Relaxed structures: Pnma Sr2Ge(001) on P63mc BeO(10-10)

2 cells of Sr2Ge(001) on 7 of BeO(10-10), with [010] along [1-21-3]; the film is strained by +0.6% and −2.0% in the plane and +0.5% along its normal. The learned potential PET-MAD placed the film on the substrate, for up to three pairs of terminations. DFT then relaxed up to 6 Å on each side of the interface, with the rest of the substrate held and the rest of the film rigid, and the same atoms of each slab alone.

The interface (98 Be, 20 Ge, 98 O and 40 Sr atoms), relaxed in r2SCAN+rVV10:
256
Lattice="2.6887 4.3662 0 -13.4435 8.7324 0 0 0 53.76" pbc="T T F"
O -2.69 2.743 7.393
O -0.001 2.743 7.393
O -10.756 7.109 7.393
O -8.067 7.109 7.393
O -5.379 7.109 7.393
O -2.69 7.109 7.393
O -10.756 11.476 7.393
Be -5.379 4.226 7.616
Be -2.69 4.226 7.616
Be -0.002 4.226 7.616
Be -10.756 8.592 7.616
Be -8.068 8.592 7.616
Be -5.379 8.592 7.616
Be -10.756 12.959 7.616
Be -1.345 2.197 8.027
Be 1.344 2.197 8.027
Be -9.411 6.563 8.027
Be -6.723 6.563 8.027
Be -4.034 6.563 8.027
Be -1.345 6.563 8.027
Be -9.411 10.929 8.027
O -6.724 4.905 8.093
O -4.035 4.905 8.093
O -1.346 4.905 8.093
O 1.342 4.905 8.093
O -12.101 9.271 8.093
O -9.412 9.271 8.093
O -6.724 9.271 8.093
O -4.034 2.722 9.685
O -1.345 2.722 9.685
O 1.343 2.722 9.685
Be -4.033 4.351 9.716
Be -1.344 4.351 9.716
Be 1.344 4.351 9.716
O -9.412 7.088 9.685
O -6.723 7.088 9.685
O -4.034 7.088 9.685
Be -12.099 8.717 9.716
Be -9.41 8.717 9.716
Be -6.722 8.717 9.716
Be -4.033 8.717 9.716
O -9.412 11.454 9.685
O 0 0.537 10.444
Be -2.689 2.193 10.437
Be -0.001 2.193 10.437
O -5.377 4.903 10.444
O -2.689 4.903 10.444
O 0 4.903 10.444
Be -8.066 6.559 10.437
Be -5.378 6.559 10.437
Be -2.689 6.559 10.437
O -10.755 9.27 10.444
O -8.066 9.27 10.444
O -5.377 9.27 10.444
Be -10.755 10.925 10.437
Be -8.066 10.925 10.437
Be 0 0 11.998
O -2.689 2.716 11.998
O 0 2.716 11.998
Be -5.377 4.366 11.998
Be -2.689 4.366 11.998
Be 0 4.366 11.998
O -10.755 7.082 11.998
O -8.066 7.082 11.998
O -5.377 7.082 11.998
O -2.689 7.082 11.998
Be -10.755 8.732 11.998
Be -8.066 8.732 11.998
Be -5.377 8.732 11.998
O -10.755 11.448 11.998
Be -1.344 2.183 12.774
Be 1.344 2.183 12.774
O -6.722 4.899 12.774
O -4.033 4.899 12.774
O -1.344 4.899 12.774
O 1.344 4.899 12.774
Be -9.41 6.549 12.774
Be -6.722 6.549 12.774
Be -4.033 6.549 12.774
Be -1.344 6.549 12.774
O -12.099 9.265 12.774
O -9.41 9.265 12.774
O -6.722 9.265 12.774
Be -9.41 10.915 12.774
O -4.033 2.716 14.327
O -1.344 2.716 14.327
O 1.344 2.716 14.327
Be -6.722 4.366 14.327
Be -4.033 4.366 14.327
Be -1.344 4.366 14.327
Be 1.344 4.366 14.327
O -9.41 7.082 14.327
O -6.722 7.082 14.327
O -4.033 7.082 14.327
Be -12.099 8.732 14.327
Be -9.41 8.732 14.327
Be -6.722 8.732 14.327
O -9.41 11.448 14.327
O 0 0.533 15.103
Be -2.689 2.183 15.103
Be 0 2.183 15.103
O -5.377 4.899 15.103
O -2.689 4.899 15.103
O 0 4.899 15.103
Be -8.066 6.549 15.103
Be -5.377 6.549 15.103
Be -2.689 6.549 15.103
O -10.755 9.265 15.103
O -8.066 9.265 15.103
O -5.377 9.265 15.103
Be -10.755 10.915 15.103
Be -8.066 10.915 15.103
Be 0 0 16.655
O -2.689 2.716 16.655
O 0 2.716 16.655
Be -5.377 4.366 16.655
Be -2.689 4.366 16.655
Be 0 4.366 16.655
O -10.755 7.082 16.655
O -8.066 7.082 16.655
O -5.377 7.082 16.655
O -2.689 7.082 16.655
Be -10.755 8.732 16.655
Be -8.066 8.732 16.655
Be -5.377 8.732 16.655
O -10.755 11.448 16.655
Be -1.344 2.183 17.431
Be 1.344 2.183 17.431
O -6.722 4.899 17.431
O -4.033 4.899 17.431
O -1.344 4.899 17.431
O 1.344 4.899 17.431
Be -9.41 6.549 17.431
Be -6.722 6.549 17.431
Be -4.033 6.549 17.431
Be -1.344 6.549 17.431
O -12.099 9.265 17.431
O -9.41 9.265 17.431
O -6.722 9.265 17.431
Be -9.41 10.915 17.431
O -4.038 2.716 18.985
O -1.353 2.713 19.001
O 1.347 2.716 18.988
Be -6.709 4.369 18.995
Be -4.047 4.371 18.989
Be -1.347 4.37 18.982
Be 1.345 4.37 18.989
O -9.408 7.081 18.993
O -6.71 7.082 19.002
O -4.035 7.086 18.986
Be -12.098 8.742 18.99
Be -9.41 8.74 18.988
Be -6.719 8.736 18.985
O -9.41 11.454 18.982
O -0.01 0.537 19.743
Be -2.723 2.17 19.746
Be 0.008 2.165 19.71
O -2.688 4.894 19.719
Be -8.058 6.538 19.707
O -10.748 9.268 19.729
O -8.054 9.27 19.747
O -5.381 4.904 19.759
O -0.002 4.901 19.754
Be -5.342 6.527 19.768
Be -2.697 6.548 19.761
O -5.379 9.268 19.752
Be -10.732 10.907 19.756
Be -8.094 10.916 19.75
O 0.003 2.721 21.337
Be -2.709 4.389 21.272
O -10.754 7.085 21.34
O -2.694 7.08 21.296
Be -5.36 8.726 21.341
Be -10.757 8.754 21.342
Be -8.075 8.767 21.341
O -10.748 11.46 21.326
O -2.71 2.705 21.389
Be -5.362 4.356 21.433
Be -0.022 4.383 21.356
O -8.069 7.09 21.35
O -5.357 7.09 21.393
Be -13.418 8.723 21.378
Be -1.343 2.049 21.787
Be -9.432 6.399 21.773
Be -6.703 6.434 21.843
Be -12.069 10.791 21.844
O -4 4.907 22.02
O -1.365 4.881 22.031
O -12.093 9.305 21.986
O -9.404 9.29 22.005
O -6.747 4.941 22.068
O 1.337 4.92 22.078
Be -1.448 6.453 22.102
O -6.709 9.275 22.083
Be -3.946 6.468 22.172
Be -9.432 10.883 22.221
Sr -2.639 4.102 24.069
Sr -9.386 8.425 24.248
Sr -5.335 8.888 24.391
Sr 1.323 4.507 24.57
Ge -2.761 7.065 24.552
Ge -9.517 11.429 24.724
Sr -4.895 5.43 26.268
Sr -11.688 9.815 26.33
Ge -0.836 2.806 26.425
Ge -7.451 7.144 26.43
Sr -1.226 6.086 27.18
Sr -7.912 10.435 27.21
Sr 2.105 3.913 28.62
Sr -4.62 8.291 28.585
Ge -4.161 4.944 29.308
Ge -10.883 9.31 29.308
Sr -1.468 3.181 29.531
Sr -8.19 7.547 29.531
Sr -2.176 6.705 31.046
Sr -8.897 11.071 31.046
Ge 0.519 4.942 31.269
Ge -6.203 9.308 31.269
Sr 0.979 1.605 31.975
Sr -5.742 5.971 31.975
Sr -2.383 3.789 33.411
Sr -9.105 8.155 33.411
Ge -2.843 7.127 34.117
Ge -9.565 11.493 34.117
Sr 1.182 4.519 34.34
Sr -5.54 8.885 34.34
Sr -4.829 5.363 35.858
Sr -11.55 9.729 35.858
Ge -0.804 2.759 36.08
Ge -7.525 7.125 36.08
Sr -1.262 6.099 36.789
Sr -7.984 10.465 36.789
Sr 2.1 3.916 38.221
Sr -4.622 8.282 38.221
Ge -4.161 4.944 38.931
Ge -10.883 9.31 38.931
Sr -1.468 3.181 39.153
Sr -8.19 7.547 39.153
Sr -2.176 6.705 40.668
Sr -8.897 11.071 40.668
Ge 0.519 4.942 40.891
Ge -6.203 9.308 40.891
Sr 0.979 1.605 41.598
Sr -5.742 5.971 41.598
Sr -2.428 3.814 43.049
Sr -9.15 8.181 43.049
Ge -2.79 7.085 43.849
Ge -9.512 11.451 43.849
Sr 1.271 4.466 43.899
Sr -5.45 8.832 43.899
Ge -0.837 2.784 45.521
Ge -7.558 7.151 45.521
Sr -4.961 5.456 45.658
Sr -11.682 9.822 45.658
Sr -0.858 5.838 46.334
Sr -7.58 10.204 46.334

The strained slab of Pnma Sr2Ge(001) alone (20 Ge and 40 Sr atoms), relaxed in r2SCAN+rVV10:
60
Lattice="2.6887 4.3662 0 -13.4435 8.7324 0 0 0 35.84" pbc="T T F"
Sr -2.774 4.042 6.684
Sr -9.499 8.409 6.685
Sr 1.313 4.439 7.383
Sr -5.405 8.802 7.379
Ge -2.785 7.086 7.502
Ge -9.511 11.455 7.504
Sr -4.905 5.411 9.118
Sr -11.63 9.779 9.119
Ge -0.852 2.802 9.159
Ge -7.572 7.165 9.157
Sr -1.207 6.062 9.97
Sr -7.928 10.427 9.966
Sr 2.118 3.902 11.43
Sr -4.604 8.27 11.43
Ge -4.172 4.949 12.133
Ge -10.893 9.316 12.133
Sr -1.479 3.187 12.356
Sr -8.201 7.553 12.356
Sr -2.186 6.71 13.871
Sr -8.908 11.076 13.871
Ge 0.508 4.948 14.094
Ge -6.213 9.314 14.094
Sr 0.969 1.611 14.801
Sr -5.753 5.977 14.801
Sr -2.394 3.795 16.237
Sr -9.116 8.161 16.237
Ge -2.854 7.133 16.942
Ge -9.575 11.499 16.942
Sr 1.171 4.525 17.166
Sr -5.551 8.891 17.166
Sr -4.839 5.369 18.683
Sr -11.561 9.735 18.683
Ge -0.814 2.764 18.905
Ge -7.536 7.13 18.905
Sr -1.273 6.104 19.614
Sr -7.995 10.471 19.614
Sr 2.089 3.921 21.047
Sr -4.633 8.288 21.047
Ge -4.172 4.949 21.756
Ge -10.893 9.316 21.756
Sr -1.479 3.187 21.979
Sr -8.201 7.553 21.979
Sr -2.186 6.71 23.493
Sr -8.908 11.076 23.493
Ge 0.508 4.948 23.716
Ge -6.213 9.314 23.716
Sr 0.969 1.611 24.423
Sr -5.753 5.977 24.423
Sr -2.438 3.82 25.874
Sr -9.16 8.186 25.874
Sr 1.261 4.472 26.724
Ge -2.801 7.09 26.674
Sr -5.461 8.838 26.724
Ge -9.523 11.457 26.674
Ge -0.847 2.79 28.346
Ge -7.569 7.156 28.346
Sr -4.971 5.462 28.483
Sr -11.693 9.828 28.483
Sr -0.868 5.844 29.159
Sr -7.59 10.21 29.159
